Relaxed surfaces of HfZrO (P-31m)

Miller indices refer to the conventional cell with roughly a = 5.6 Å, c = 10.3 Å. A slab's termination, or an adsorbate's site, needn't be the most stable one. Unless it was free, the lattice is the bulk crystal's, which may come from another functional.

A (0001) slab with O2 beyond the crystal's formula (Hf6O8Zr6), relaxed in r2SCAN:
20
Lattice="5.5945 0 0 -2.7972 4.8449 0 0 0 25.3411" pbc="T T F"
O 2.797 1.615 7.851
O 0 3.23 7.851
Hf 1.916 0 8.787
Hf -0.958 1.659 8.787
Hf 1.839 3.186 8.787
O 0 0 10.086
Zr 3.729 0 11.333
Zr 0.933 1.615 11.333
Zr -1.865 3.23 11.333
O 2.797 1.615 12.671
O 0 3.23 12.671
Zr 1.865 0 14.008
Zr -0.933 1.615 14.008
Zr 1.865 3.23 14.008
O 0 0 15.255
Hf 3.678 0 16.555
Hf 0.958 1.659 16.555
Hf -1.839 3.186 16.555
O 2.797 1.615 17.49
O 0 3.23 17.49

A (0001) slab with Hf6 beyond the crystal's formula (Hf18O12Zr12), relaxed in r2SCAN:
42
Lattice="5.5945 0 0 -2.7972 4.8449 0 0 0 40.7511" pbc="T T F"
O 0 0 7.877
Hf 3.775 0 8.828
Hf 0.91 1.576 8.828
Hf -1.888 3.269 8.828
Hf 1.848 0 11.289
Hf -0.924 1.6 11.289
Hf 1.873 3.245 11.289
O 0 0 12.578
Zr 3.732 0 13.89
Zr 0.931 1.613 13.89
Zr -1.866 3.232 13.89
O 2.797 1.615 15.212
O 0 3.23 15.212
Zr 1.87 0 16.538
Zr -0.935 1.62 16.538
Zr 1.862 3.225 16.538
O 0 0 17.837
Hf 3.734 0 19.075
Hf 0.93 1.611 19.075
Hf -1.867 3.234 19.075
O 2.797 1.615 20.376
O 0 3.23 20.376
Hf 1.861 0 21.677
Hf -0.93 1.611 21.677
Hf 1.867 3.234 21.677
O 0 0 22.914
Zr 3.724 0 24.213
Zr 0.935 1.62 24.213
Zr -1.862 3.225 24.213
O 2.797 1.615 25.539
O 0 3.23 25.539
Zr 1.863 0 26.861
Zr -0.931 1.613 26.861
Zr 1.866 3.232 26.861
O 0 0 28.173
Hf 3.746 0 29.462
Hf 0.924 1.6 29.462
Hf -1.873 3.245 29.462
Hf 1.819 0 31.923
Hf -0.91 1.576 31.923
Hf 1.888 3.269 31.923
O 0 0 32.874

A (0001) slab with Hf2Zr2 beyond the crystal's formula (Hf12O10Zr12), relaxed in r2SCAN:
34
Lattice="5.5945 0 0 -2.7972 4.8449 0 0 0 35.6822" pbc="T T F"
O 0 3.23 7.876
Hf -0.907 1.658 8.843
Hf 1.815 3.231 8.843
Hf -0.908 4.802 8.843
Zr 0.95 1.646 11.314
Zr -1.847 3.2 11.314
Zr 0.897 4.844 11.314
O 2.797 1.615 12.669
O 0 3.23 12.663
Zr 1.868 0.003 14.01
Zr 4.658 1.616 14.01
Zr 1.866 3.226 14.01
O 0 0 15.309
Hf 3.735 0 16.542
Hf 0.93 1.61 16.542
Hf -1.867 3.235 16.542
O 2.797 1.615 17.842
O 0 3.23 17.841
Hf 1.86 0 19.14
Hf -0.93 1.61 19.14
Hf 1.867 3.235 19.14
O 0 0 20.373
Zr 0.931 1.619 21.672
Zr -1.861 3.229 21.672
Zr 0.929 4.842 21.672
O 2.797 1.615 23.02
O 0 3.23 23.013
Zr 1.9 0.001 24.368
Zr 4.644 1.645 24.368
Zr 1.848 3.199 24.368
Hf 3.705 0.043 26.84
Hf 0.982 1.614 26.84
Hf 3.704 3.187 26.84
O 2.797 1.615 27.806

A (0001) slab with O2 beyond the crystal's formula (Hf12O14Zr12), relaxed in r2SCAN:
38
Lattice="5.5945 0 0 0 9.6899 0 0 0 25.3411" pbc="T T F"
O 0.042 3.237 7.832
O 5.587 6.472 7.839
O 2.761 8.067 7.842
Hf 4.7 4.826 8.739
Hf 4.603 8.045 8.739
Hf 4.743 1.658 8.805
Hf 1.819 6.5 8.794
Hf 1.823 3.242 8.86
Hf 1.884 9.635 8.866
O 2.814 4.853 10.098
O 5.584 9.683 10.101
Zr 0.925 1.616 11.346
Zr 3.741 3.229 11.334
Zr 3.733 6.464 11.338
Zr 0.928 8.072 11.339
Zr 3.721 9.684 11.317
Zr 0.937 4.846 11.356
O 2.8 1.603 12.675
O 0.003 3.22 12.669
O 5.592 6.47 12.672
O 2.794 8.087 12.666
Zr 1.873 0.006 14.024
Zr 4.666 1.618 14.002
Zr 1.861 3.226 14.004
Zr 4.658 4.844 13.985
Zr 1.854 6.461 14.007
Zr 4.669 8.074 13.995
O 0.011 0.006 15.24
O 2.781 4.837 15.243
Hf 3.711 0.055 16.475
Hf 3.775 3.19 16.547
Hf 3.772 6.448 16.481
Hf 0.852 8.032 16.536
Hf 0.991 1.645 16.602
Hf 0.895 4.864 16.602
O 2.834 1.623 17.5
O 0.008 3.218 17.502
O 5.553 6.453 17.509

A (0001) slab with Hf6O2 beyond the crystal's formula (Hf12O8Zr6), relaxed in r2SCAN:
26
Lattice="5.5945 0 0 -2.7972 4.8449 0 0 0 30.41" pbc="T T F"
O 0 0 7.81
Hf 0.862 1.579 8.797
Hf -1.86 3.309 8.797
Hf 0.999 4.801 8.797
O 0 3.23 10.081
Hf -0.904 1.61 11.305
Hf 1.855 3.257 11.305
Hf -0.951 4.823 11.305
O 0 0 12.577
Zr 3.731 0.001 13.889
Zr 0.933 1.613 13.889
Zr 3.728 3.231 13.889
O 2.797 1.615 15.212
O 0 3.23 15.198
Zr -0.931 1.614 16.521
Zr 1.864 3.232 16.521
Zr -0.934 4.844 16.521
O 0 0 17.833
Hf 3.749 0.022 19.105
Hf 0.942 1.588 19.105
Hf 3.701 3.235 19.105
O 2.797 1.615 20.329
Hf 1.799 0.043 21.613
Hf 4.658 1.536 21.613
Hf 1.936 3.266 21.613
O 0 0 22.6

A (0001) slab with O2 beyond the crystal's formula (Hf24O26Zr24), relaxed in r2SCAN:
74
Lattice="5.5945 0 0 0 9.6899 0 0 0 35.6822" pbc="T T F"
O 2.764 1.617 7.858
O 0.03 3.241 7.862
O 0.03 6.449 7.862
O 2.764 8.073 7.858
Zr 1.939 0 8.808
Zr 4.61 1.721 8.812
Zr 1.848 3.217 8.841
Zr 1.848 6.473 8.841
Zr 4.61 7.969 8.812
Zr 4.712 4.845 8.853
O 2.79 4.845 10.192
Hf 3.711 0 11.331
Hf 0.954 1.649 11.351
Hf 3.711 3.245 11.377
Hf 0.924 4.845 11.385
Hf 3.711 6.445 11.377
Hf 0.954 8.041 11.351
O 2.834 1.595 12.67
O 5.56 3.211 12.667
O 5.56 6.479 12.667
O 2.834 8.095 12.67
Hf 1.867 0 13.978
Hf 4.669 1.609 13.989
Hf 1.862 3.235 13.963
Hf 4.651 4.845 13.974
Hf 1.862 6.455 13.963
Hf 4.669 8.081 13.989
O 0.01 0 15.214
O 2.788 4.845 15.209
Zr 3.725 0 16.505
Zr 0.938 1.622 16.509
Zr 3.73 3.226 16.505
Zr 0.925 4.845 16.509
Zr 3.73 6.464 16.505
Zr 0.938 8.068 16.509
O 2.797 1.614 17.841
O 0 3.228 17.841
O 0 6.462 17.841
O 2.797 8.076 17.841
Zr 1.869 0 19.178
Zr 4.656 1.622 19.173
Zr 1.865 3.226 19.177
Zr 4.669 4.845 19.173
Zr 1.865 6.464 19.177
Zr 4.656 8.068 19.173
O 5.584 0 20.468
O 2.806 4.845 20.473
Hf 3.728 0 21.704
Hf 0.926 1.609 21.693
Hf 3.732 3.235 21.719
Hf 0.944 4.845 21.709
Hf 3.732 6.455 21.719
Hf 0.926 8.081 21.693
O 2.761 1.595 23.012
O 0.034 3.211 23.015
O 0.034 6.479 23.015
O 2.761 8.095 23.012
Hf 4.641 1.649 24.331
Hf 1.883 3.245 24.305
Hf 4.671 4.845 24.298
Hf 1.883 6.445 24.305
Hf 4.641 8.041 24.331
Hf 1.883 0 24.351
O 2.805 4.845 25.49
Zr 3.746 3.217 26.841
Zr 0.882 4.845 26.829
Zr 3.746 6.473 26.841
Zr 3.655 0 26.875
Zr 0.985 1.721 26.87
Zr 0.985 7.969 26.87
O 2.83 1.617 27.825
O 5.565 3.241 27.82
O 5.565 6.449 27.82
O 2.83 8.073 27.825
